Relaxed crystal structures

Cu3Ga4AsSe6 (R3), relaxed in r2SCAN:
{"group": "R3", "cell": {"a": 10.476, "c": 9.697}, "sites": [["Ga", "3a", 0, 0, 0], ["Ga", "9b", 0.1387, 0.4222, -0.004], ["Cu", "9b", 0.4248, 0.284, -0.0076], ["As", "3a", 0, 0, 0.252], ["Se", "9b", 0.1458, 0.4316, 0.2469], ["Se", "9b", 0.4315, 0.2875, 0.2413]]}

Cu2SiSe3 (Cmc21), no spin, relaxed in r2SCAN:
{"group": "Cmc2_1", "cell": {"a": 11.557, "b": 6.716, "c": 6.399}, "sites": [["Cu", "8b", 0.1625, 0.3361, 0], ["Si", "4a", 0, 0.1697, 0.4713], ["Se", "8b", 0.164, 0.3261, 0.373], ["Se", "4a", 0, 0.1609, 0.8484]]}

BaCu2SnSe4 (Ama2), no spin, relaxed in r2SCAN:
{"group": "Ama2", "cell": {"a": 11.082, "b": 11.354, "c": 6.789}, "sites": [["Ba", "4a", 0, 0, 0], ["Sn", "4b", 0.25, 0.3524, 0.0947], ["Cu", "8c", 0.1297, 0.2204, 0.5929], ["Se", "8c", 0.0695, 0.2464, 0.2517], ["Se", "4b", 0.25, 0.8871, 0.223], ["Se", "4b", 0.25, 0.062, 0.7418]]}
